Relaxed surfaces of UWO6 (P4)

Miller indices refer to the conventional cell with roughly a = 5.5 Å, c = 4.1 Å. A slab's termination, or an adsorbate's site, needn't be the most stable one. Unless it was free, the lattice is the bulk crystal's, which may come from another functional.

A (110) slab (18 O, 3 U and 3 W atoms), relaxed in r2SCAN:
24
Lattice="4.1073 0 0 0 7.8038 0 0 0 27.3297" pbc="T T F"
O 4.104 7.796 7.855
O 0.039 2.47 8.986
O 0.015 5.666 9.51
U 0.001 0.152 9.626
O 2.053 0.214 9.782
W 0.398 3.948 9.909
O 2.137 3.971 9.961
O 0.026 3.501 11.642
O 0.021 0.229 11.784
O 4.074 5.928 13.396
W 0.302 0 13.665
O 2.032 0 13.665
O 2.022 3.902 13.665
U 4.081 3.902 13.665
O 4.074 1.875 13.933
O 0.021 7.575 15.546
O 0.026 4.303 15.687
O 2.137 3.833 17.369
W 0.398 3.856 17.42
O 2.053 7.59 17.547
U 0.001 7.651 17.703
O 0.015 2.138 17.82
O 0.039 5.334 18.344
O 4.104 0.008 19.475

A (100) slab (18 O, 3 U and 3 W atoms), relaxed in r2SCAN with the first 10 atoms held:
24
Lattice="4.1073 0 0 0 5.5181 0 0 0 31.5669" pbc="T T F"
O 0.014 1.655 12.821
O 0.014 4.27 13.228
W 0.352 2.759 14.332
O 2.081 2.759 14.332
O 0.014 1.248 15.435
O 0.014 3.863 15.843
U 0.002 0 17.091
O 2.054 0 17.091
O 0.014 1.655 18.339
O 0.014 4.27 18.746
O 0.116 2.961 7.433
W 0.416 2.602 9.064
O 2.163 2.6 9.206
O 0.039 0.885 9.682
O 0.014 3.851 10.406
O 2.049 0.037 11.598
U 0.001 5.512 11.578
W 0.352 2.721 19.84
O 2.083 2.767 19.848
O 0.03 1.382 21.034
O 0.007 4.001 21.349
U 4.1 5.43 22.668
O 2.048 5.173 22.885
O 4.095 1.222 23.889

A (110) slab (30 O, 5 U and 5 W atoms), relaxed in r2SCAN with the first 12 atoms held:
40
Lattice="4.1073 0 0 0 7.8038 0 0 0 35.1335" pbc="T T F"
O 0.014 1.849 13.953
O 0.014 7.516 15.514
O 0.014 4.19 15.718
O 0.014 2.053 17.279
U 0.002 0 17.567
O 2.054 0 17.567
W 0.352 3.902 17.567
O 2.081 3.902 17.567
O 0.014 5.751 17.855
O 0.014 3.614 19.416
O 0.014 0.288 19.62
O 0.014 5.955 21.181
O 0.019 7.761 7.801
O 0.054 2.412 9.036
O 0.034 5.618 9.496
U 0.023 0.106 9.575
O 2.074 0.148 9.737
W 0.409 3.909 9.943
O 2.148 3.929 9.981
O 0.046 0.23 11.744
O 0.042 3.516 11.684
O 4.103 5.936 13.378
W 0.329 0.003 13.6
O 2.06 -0.001 13.627
O 2.05 3.909 13.713
U 4.107 3.902 13.724
O 2.05 3.895 21.42
U 4.107 3.901 21.409
O 2.06 0.001 21.507
W 0.329 7.8 21.533
O 4.103 1.868 21.756
O 0.042 4.287 23.449
O 0.046 7.574 23.39
W 0.409 3.895 25.191
O 2.148 3.875 25.153
O 2.074 7.655 25.397
O 0.034 2.186 25.638
U 0.023 7.697 25.558
O 0.054 5.392 26.098
O 0.019 0.043 27.332
